Relaxed structures: amorphous Hf33Ba31La30Al6 oxide

A learned potential made each cell by melting and quenching, and DFT then relaxed it at 0 K.

A cell of the glass, with its volume free (Al2Ba12Hf13La12O59), relaxed in r2SCAN+rVV10:
98
Lattice="11.8051 0 0 0 11.8051 0 0 0 11.8051" pbc="T T T"
O 10.606 0.705 0.113
O 3.953 11.115 0.112
O 6.781 11.457 0.225
Ba 2.683 8.931 0.285
O 1.247 4.809 0.389
O 7.899 8.263 0.396
Al 5.084 3.297 0.607
La 5.864 6.578 0.623
O 0.249 10.061 0.628
Ba 8.207 1.855 0.707
O 9.925 3.793 0.695
La 8.878 10.411 0.755
O 4.764 1.679 1.274
O 1.739 1.773 1.322
O 7.804 5.421 1.508
O 4.949 8.547 1.715
O 5.075 4.451 1.94
O 10.432 6.453 2.127
La 0.131 11.755 2.144
La 5.434 10.817 2.287
Hf 9.626 4.692 2.476
O 9.976 9.397 2.488
Ba 2.161 5.12 2.622
O 2.483 7.664 2.617
La 8.319 7.609 2.801
O 9.426 0.338 2.905
O 7.98 3.08 2.983
O 7.496 10.165 2.961
La 3.332 1.721 3.193
O 2.205 11.487 3.161
Hf 6.666 4.601 3.315
O 6.041 6.609 3.398
Hf 4.297 7.67 3.431
O 10.888 3.484 3.524
Ba 0.167 8.258 3.463
O 4.888 0.346 4.138
O 8.427 5.472 4.07
Hf 9.195 10.398 4.122
La 9.384 1.968 4.562
O 2.653 3.39 4.644
O 4.804 9.128 4.556
O 11.269 10.815 4.6
O 0.726 6.02 4.75
O 5.599 3.757 4.775
O 8.814 8.565 4.942
O 3.657 6.321 4.999
Ba 2.924 10.542 5.349
La 0.462 3.804 5.405
O 1.104 8.591 5.737
Ba 6.238 1.379 5.893
O 9.034 11.519 5.852
O 11.338 1.665 6.143
Hf 4.085 4.289 6.063
Hf 1.98 6.794 6.117
Ba 6.297 7.478 6.104
Hf 11.213 11.43 6.524
O 8.54 2.448 6.725
O 2.119 4.847 6.911
O 4.348 2.573 7.029
Ba 9.829 7.157 7.014
O 10.82 4.424 7.214
O 5.211 5.379 7.286
O 2.933 8.231 7.431
O 1.26 11.066 7.368
O 10.849 9.643 7.565
O 0.516 6.92 7.812
Hf 1.038 8.987 7.875
Hf 10.1 2.554 7.991
O 7.66 8.56 8.036
La 8.421 10.796 8.115
Ba 2.318 1.587 8.23
O 10.365 0.492 8.333
Hf 0.521 4.959 8.642
O 6.624 0.165 8.89
O 0.251 2.904 8.925
Ba 6.149 2.901 9.003
Ba 4.291 6.911 9.118
O 8.98 3.025 9.561
O 2.3 5.071 9.562
O 9.342 7.052 9.828
O 1.087 9.074 9.851
O 4.331 1.063 9.987
Hf 7.752 8.228 10.077
O 5.762 9.275 10.144
O 11.158 5.111 10.194
O 9.074 9.961 10.24
O 6.709 6.464 10.283
La 11.562 11.098 10.297
Hf 5.578 11.22 10.48
O 1.502 0.878 10.556
La 8.698 4.98 10.78
Al 2.697 4.904 11.233
La 0.031 2.908 11.432
O 3.578 3.363 11.448
O 6.493 3.549 11.43
Ba 11.327 7.313 11.459
Hf 3.157 1.175 11.658
O 3.676 6.301 11.656

A cell of the glass, with its volume free (Al3Ba12Hf13La11O59), relaxed in r2SCAN+rVV10:
98
Lattice="11.9657 0 0 0 11.9657 0 0 0 11.9657" pbc="T T T"
O 11.268 4.391 0.304
O 8.604 8.081 0.273
Ba 1.822 4.562 0.411
O 9.956 11.016 0.533
La 1.53 0.058 0.729
O 2.612 9.992 0.759
O 2.506 2.194 1.033
O 5.733 2.62 0.994
O 2.837 6.669 1.101
O 4.339 0.162 1.186
Ba 10.174 2.214 1.301
Ba 5.234 6.984 1.807
O 10.871 8.665 1.795
La 6.753 11.737 1.843
Ba 9.294 6.318 1.959
O 7.147 4.756 2.05
Hf 3.977 1.894 2.317
Ba 1.437 8.301 2.327
O 11.866 0.668 2.528
O 8.06 1.667 2.654
La 10.44 10.597 2.875
Hf 6.587 3.104 2.996
O 5.484 9.886 2.97
O 4.554 3.582 3.258
O 5.557 1.043 3.538
O 7.336 7.48 3.509
O 8.187 10.619 3.586
O 1.058 10.499 3.727
O 2.743 1.137 3.765
Hf 6.864 9.25 4.242
Hf 0.87 0.61 4.333
O 10.101 5.769 4.536
La 4.05 11.116 4.746
O 6.999 3.237 4.889
O 0.719 7.981 4.862
La 7.575 0.782 5.141
O 11.099 11.459 5.139
O 11.941 1.919 5.534
Ba 7.521 5.777 5.514
O 4.09 8.924 5.513
Hf 10.983 7.098 5.636
O 6.239 10.735 5.597
Hf 0.458 9.844 5.662
O 10.466 9.063 5.798
Ba 4.352 3.004 5.952
O 1.753 11.535 5.973
O 6.886 8.296 6.182
O 9.2 2.088 6.483
Ba 10.974 3.955 6.65
Ba 2.57 7.066 6.59
Hf 10.565 0.682 6.679
O 6.049 1.185 6.779
O 0.212 6.154 6.856
Hf 5.269 9.163 7.141
O 9.017 11.506 7.215
O 9.653 6.917 7.314
O 6.129 4.425 7.365
O 3.236 4.796 7.423
O 4.3 11.061 7.441
La 8.688 9.255 7.501
O 0.956 9.335 7.554
Al 5.855 11.811 7.968
La 7.387 2.757 8.197
O 11.616 0.758 8.328
O 4.479 7.814 8.349
O 2.594 2.117 8.426
O 6.619 10.179 8.394
La 2.11 11.77 8.413
O 9.15 4.339 8.605
Al 8.939 6.085 8.733
Hf 2.115 4.103 8.869
O 7.413 6.878 8.909
La 11.776 7.569 8.984
La 5.244 5.558 9.093
O 6.378 0.839 9.308
O 0.109 3.477 9.397
O 1.447 6.053 9.403
Al 11.761 1.739 9.779
O 9.372 9.373 9.877
O 10.132 6.218 10.047
O 6.263 3.592 10.123
Ba 8.574 11.854 10.19
O 3.406 4.251 10.299
O 3.518 11.193 10.311
O 10.2 2.063 10.546
Hf 10.33 4.221 10.553
O 0.944 0.806 10.679
Ba 4.375 1.833 10.651
La 7.006 8.392 10.694
Ba 2.68 7.904 10.812
O 0.057 8.608 11.037
O 6.121 6.01 11.498
O 8.673 4.036 11.703
O 4.935 8.588 11.699
O 6.491 10.835 11.732
Hf 10.245 9.138 11.803
Hf 4.413 10.501 11.894
Hf 6.753 4.205 11.957

A cell of the glass, with its volume free (Al2Ba12Hf13La12O59), relaxed in r2SCAN+rVV10:
98
Lattice="11.9609 0 0 0 11.9609 0 0 0 11.9609" pbc="T T T"
O 7.343 7.683 0.486
Ba 1.084 0.69 0.649
O 10.816 11.652 0.834
Ba 4.973 1.342 0.858
La 7.781 3.737 1.024
Hf 1.95 4.345 0.979
O 5.478 5.24 1.018
Hf 2.502 7.62 1.076
O 4.48 8.257 1.087
Ba 10.241 9.3 1.093
O 1.368 6.088 1.806
O 6.259 10.726 1.768
Hf 5.996 7.078 1.878
O 0.719 3.004 1.998
O 2.971 0.766 2.27
O 6.21 2.84 2.468
O 3.212 4.052 2.615
O 2.013 8.565 2.753
O 9.354 3.338 2.898
Ba 3.747 10.369 2.946
O 6.992 5.558 3.028
Hf 5.153 4.451 3.089
O 6.668 8.347 3.339
O 9.098 10.228 3.284
Hf 11.263 3.256 3.366
O 4.52 6.449 3.367
Hf 7.152 10.291 3.485
La 2.574 2.145 3.969
Ba 9.284 6.303 4.088
Ba 2.103 6.245 4.162
O 11.64 4.943 4.278
O 6.313 11.879 4.371
Ba 7.497 2.236 4.645
O 0.107 2.148 4.753
O 4.815 3.515 4.824
O 2.919 0.081 5.039
La 5.747 7.36 5.346
O 4.376 9.356 5.269
La 9.915 10.26 5.476
O 10.84 8.201 5.561
O 7.559 9.673 5.789
O 7.807 6.045 6.035
O 9.242 0.572 6.107
Ba 1.896 9.09 6.148
La 4.846 11.434 6.093
O 9.577 3.655 6.279
O 2.206 3.309 6.391
La 0.132 4.157 6.533
O 3.931 6.343 6.605
Ba 1.506 0.675 6.965
La 4.284 4.02 7.073
O 6.565 3.501 7.32
O 11.745 10.73 7.347
Hf 9.835 1.887 7.444
Hf 8.148 4.649 7.404
O 6.013 8.035 7.565
O 11.693 2.293 7.833
Hf 7.194 9.542 7.793
O 2.963 10.571 7.831
Ba 10.62 7.416 7.988
O 9.238 9.791 8.215
O 6.018 11.042 8.181
O 4.085 1.27 8.253
O 1.551 7.909 8.497
Al 10.516 11.009 8.522
O 8.908 3.129 8.734
O 11.776 5.149 8.677
La 4.324 7.405 8.829
O 8.604 5.953 8.857
O 9.619 0.483 8.974
O 3.526 4.949 9.348
Hf 4.122 11.477 9.341
Ba 6.863 1.65 9.411
Ba 1.973 2.534 9.71
O 7.453 8.768 9.746
La 1.417 9.827 9.79
La 1.425 6.129 10.056
O 4.084 9.457 10.072
Al 9.129 9.491 10.112
O 10.922 10.359 10.101
O 5.914 6.252 10.287
O 2.395 11.931 10.328
La 10.442 3.8 10.415
Hf 7.962 6.746 10.635
O 9.712 7.924 10.643
O 11.47 1.65 10.77
O 5.434 11.862 10.811
O 6.04 3.27 11.149
Hf 4.727 4.744 11.135
Hf 9.907 0.438 11.216
O 8.562 10.713 11.249
O 0.642 4.362 11.355
O 1.382 8.285 11.547
O 8.808 2.034 11.6
O 8.88 5.239 11.593
La 6.097 9.755 11.6
O 3.268 3.255 11.793
O 3.058 5.934 11.867

A cell of the glass, with its volume free (Al2Ba13Hf13La12O60), relaxed in r2SCAN+rVV10:
100
Lattice="11.9001 0 0 0 11.9001 0 0 0 11.9001" pbc="T T T"
Hf 6.992 0.611 0.348
La 4.818 9.712 0.521
O 5.752 4.921 0.562
Hf 10.459 7.273 0.642
Hf 1.538 8.379 0.592
O 11.283 0.561 0.696
Hf 3.949 6.178 0.829
O 2.257 10.244 0.787
O 1.972 1.635 0.993
O 11.115 3.324 1.06
O 8.641 7.966 1.193
O 11.441 9.059 1.293
O 5.324 0.671 1.415
O 5.343 7.463 1.491
Ba 8.461 4.568 1.741
O 6.705 9.91 1.759
La 9.236 10.374 1.833
O 8.141 0.551 2.011
O 2.228 7.159 1.954
O 10.81 6.14 2.122
La 3.991 2.398 2.163
O 3.509 4.815 2.269
La 1.222 11.719 2.277
La 10.097 1.833 2.528
Ba 0.884 4.582 2.772
Hf 7.047 8.108 2.756
O 7.385 6.171 3.19
O 10.782 11.578 3.234
O 5.788 3.252 3.425
O 3.912 10.967 3.545
La 5.311 5.504 3.773
Ba 6.367 11.557 3.788
O 2.616 1.57 3.915
O 8.282 9.21 3.887
O 8.894 3.359 4.045
O 11.524 2.475 4.199
O 5.607 8.008 4.227
Ba 3.07 8.638 4.16
Ba 10.941 8.462 4.28
O 1.399 10.852 4.569
Hf 3.158 -0.001 5.117
La 7.036 2.891 5.31
La 11.644 0.447 5.359
O 1.078 4.757 5.571
O 4.889 0.962 5.727
La 10.452 3.984 5.766
O 1.24 7.86 5.755
O 5.447 4.709 5.893
O 10.631 6.575 5.959
O 7.553 0.566 6.105
O 10.637 10.177 6.061
Ba 6.743 8.597 6.327
Ba 3.085 3.164 6.359
O 3.597 10.217 6.367
Hf 0.61 6.253 6.73
O 1.568 0.817 6.8
O 10.701 2.066 7.134
O 8.093 4.529 7.09
Ba 1.093 9.832 7.387
La 9.239 11.265 7.374
Hf 6.021 0.745 7.543
O 6.163 2.681 7.717
Hf 6.099 4.831 7.848
O 11.174 5.135 8.012
O 5.956 10.372 7.973
Al 4.174 10.55 7.993
Ba 9.186 6.745 8.064
O 6.216 6.83 8.124
O 4.207 0.367 8.372
O 4.102 4.78 8.378
O 11.252 11.663 8.417
Hf 0.357 1.604 8.483
O 1.588 6.647 8.507
O 1.9 2.985 8.64
O 8.631 9.436 8.805
O 7.563 0.365 8.921
O 3.211 9.614 9.089
Ba 8.713 2.788 9.191
La 3.753 7.34 9.235
O 6.73 4.491 9.833
Hf 7.119 10.37 9.832
Hf 3.172 3.868 9.938
O 11.218 2.76 9.961
La 0.032 5.254 10.1
O 0.947 0.753 10.258
O 5.982 8.853 10.529
Ba 11.048 10.787 10.731
Ba 3.342 0.371 10.765
O 3.651 5.601 10.841
O 4.514 2.786 10.91
O 9.753 6.125 11.006
O 5.784 11.447 10.985
Ba 7.152 6.785 11.065
Al 6.02 3.675 11.23
O 1.585 3.873 11.244
O 0.271 7.428 11.266
O 8.384 11.047 11.434
O 3.295 7.942 11.584
Hf 0.343 2.188 11.718
O 7.285 2.512 11.708

A cell of the glass, with its volume free (Al2Ba12Hf13La12O59), relaxed in r2SCAN+rVV10:
98
Lattice="11.8127 0 0 0 11.8127 0 0 0 11.8127" pbc="T T T"
O 4.053 11.082 0.026
O 3.994 4.813 0.156
La 9.257 3.798 0.373
O 5.676 2.443 0.492
O 9.783 6.143 0.539
O 6.278 7.415 0.609
Ba 11.161 8.751 0.585
La 0.741 1.348 0.663
Hf 5.662 0.312 0.822
Hf 3.834 2.947 1.236
O 3.672 7.127 1.201
Hf 5.255 5.792 1.448
O 7.6 0.58 1.477
Ba 0.999 5.208 1.807
O 5.982 10.215 1.833
O 8.592 7.969 1.897
Ba 3.249 9.758 1.948
O 4.404 1.218 2.246
O 7.402 5.212 2.245
O 2.026 2.852 2.261
Hf 6.757 8.518 2.441
O 1.832 11.809 2.498
O 10.246 4.231 2.562
Hf 9.507 6.13 2.582
O 0.765 9.29 2.605
O 10.782 0.622 2.715
O 4.612 4.332 2.683
O 11.178 7.041 2.872
Ba 6.713 2.599 3.092
O 5.707 6.867 3.3
Hf 0.212 11.129 3.479
Ba 8.309 11.294 3.629
Al 6.979 5.723 3.939
La 2.946 1.35 4.088
O 1.499 6.234 4.238
Hf 0.373 8.093 4.305
O 7.04 9.037 4.297
La 10.911 2.522 4.359
O 8.542 6.467 4.371
O 10.966 9.78 4.634
O 8.805 1.88 4.694
La 3.626 6.901 4.717
O 5.372 1.343 4.873
O 2.23 8.748 4.898
O 0.671 0.516 4.982
O 6.624 4.475 5.05
O 1.707 3.076 5.452
O 10.158 4.591 5.659
Al 9.642 6.28 5.797
O 11.202 7.14 5.932
O 7.415 11.147 6.135
La 0.854 5.017 6.253
La 8.108 3.248 6.442
O 3.492 0.368 6.527
Ba 4.429 3.49 6.487
O 4.831 7.829 6.482
Hf 5.689 0.295 6.567
La 6.878 8.867 6.641
Ba 10.087 11.307 6.637
O 3.152 5.823 6.759
O 10.716 1.969 6.913
O 8.56 6.786 7.062
La 1.376 1.379 7.216
Ba 2.856 9.654 7.227
O 6.302 1.859 7.583
O 5.324 10.466 7.801
O 0.71 11 7.816
O 6.009 5.065 7.989
Hf 4.623 6.564 8.153
O 3.055 2.604 8.444
O 8.704 4.141 8.52
O 0.307 4.342 8.46
Hf 7.789 5.974 8.778
O 6.396 7.527 8.752
Ba 11.469 7.042 9.013
La 10.498 2.627 9.138
O 9.96 11.609 9.166
O 3.676 5.371 9.526
O 3.7 7.943 9.542
Ba 3.784 0.479 9.654
Hf 11.77 11.089 9.715
O 0.802 1.156 9.793
O 9.15 7.11 9.802
Ba 6.343 3.058 9.946
La 1.957 3.792 10.005
O 0.366 9.176 10.093
Ba 5.761 9.444 10.394
O 6.382 0.188 10.741
O 8.798 2.181 10.716
O 7.417 5.428 10.841
Hf 3.215 6.643 11.018
O 1.349 6.234 11.095
O 8.287 9.252 11.317
La 8.701 11.666 11.258
O 2.806 2.17 11.509
O 11.443 3.296 11.565
Hf 8.214 7.24 11.607
O 11.197 11.33 11.718

A cell of the glass, with its volume free (Al3Ba12Hf13La11O59), relaxed in r2SCAN+rVV10:
98
Lattice="11.723 0 0 0 11.723 0 0 0 11.723" pbc="T T T"
O 8.898 2.228 0.005
La 0.889 4.566 0.101
Ba 5.079 9.948 0.279
Hf 1.619 0.857 0.462
O 3.637 5.711 0.621
O 8.158 11.165 0.759
O 6.071 1.079 0.946
O 0.986 6.746 0.909
O 6.988 8.224 0.873
Ba 4.371 3.027 1.112
O 10.454 4.638 1.07
O 11.598 1.918 1.337
O 3.001 8.711 1.472
Ba 6.221 5.9 1.622
O 9.744 8.879 1.644
La 10.431 11.135 1.735
Hf 9.66 2.993 1.939
Hf 2.675 6.874 1.972
O 2.646 1.138 2.136
O 7.878 3.891 2.076
Hf 7.16 0.279 2.406
O 2.03 4.332 2.51
Hf 7.938 8.772 2.488
O 6.115 10.205 2.744
O 8.916 1.233 2.8
Ba 10.896 6.629 2.764
O 8.241 6.813 3.06
Ba 3.267 10.496 3.189
O 4.275 6.349 3.332
O 8.428 10.569 3.547
O 0.254 11.382 3.469
La 0.922 2.185 3.577
O 10.502 3.267 3.795
O 4.664 3.569 3.938
O 1.713 6.795 3.931
Hf 3.091 4.814 4.139
O 6.289 0.698 4.293
Ba 7.251 3.524 4.595
O 7.217 8.434 4.656
Al 8.339 7.038 4.82
Hf 6.592 10.363 4.853
La 9.576 0.428 5.066
O 9.985 7.448 5.139
O 2.195 3.354 5.248
Al 0.658 11.027 5.176
O 2.512 0.064 5.297
O 1.569 9.441 5.393
O 4.744 9.889 5.437
La 4.245 1.813 5.565
O 0.207 1.074 5.725
Ba 5.279 7.071 5.813
O 7.668 5.817 5.886
Hf 1.859 7.438 5.891
O 10.865 10.459 5.934
O 3.111 5.802 6.01
O 8.66 2.076 6.298
Ba 10.383 3.932 6.416
O 7.766 10.891 6.359
Hf 3.069 10.412 6.744
La 10.117 8.664 7.031
O 5.718 2.775 7.116
O 0.645 6.534 7.121
O 3.184 8.402 7.146
Al 1.211 1.281 7.168
O 2.829 1.988 7.424
O 4.56 11.5 7.633
La 2.225 4.241 7.692
O 7.957 8.172 7.734
La 7.253 0.973 7.752
O 9.912 6.101 7.754
O 0.374 2.661 7.936
O 1.633 11.388 7.879
Hf 7.927 6.189 8.138
O 5.829 5.883 8.268
Ba 5.778 9.275 8.448
O 7.979 4.135 8.73
Hf 5.949 3.855 8.958
Hf 11.475 6.309 9.021
O 3.913 3.824 9.197
La 3.763 1.194 9.413
O 11.122 8.18 9.449
O 8.761 0.621 9.462
O 1.67 5.81 9.646
O 6.129 1.938 9.826
Ba 10.864 1.75 10.012
O 10.884 4.712 10.103
La 4.08 6.203 10.146
O 8.253 6.629 10.072
O 6.569 10.905 10.134
O 4.147 8.41 10.182
Ba 8.798 8.986 10.745
Ba 1.596 9.114 10.776
O 6.069 4.615 10.893
Hf 7.465 0.805 11.023
O 2.025 2.419 11.063
La 8.6 4.62 11.073
O 3.006 11.523 11.163
O 0.193 11.211 11.674
